Relaxed crystal structures

LaCoO3 (Pnma), no spin, relaxed in r2SCAN+U:
{"group": "Pbnm", "cell": {"a": 5.427, "b": 5.36, "c": 7.594}, "sites": [["La", "4c", 0.9972, 0.0126, 0.25], ["Co", "4b", 0.5, 0, 0], ["O", "4c", 0.0599, 0.4976, 0.25], ["O", "8d", 0.7337, 0.2666, 0.0324]]}
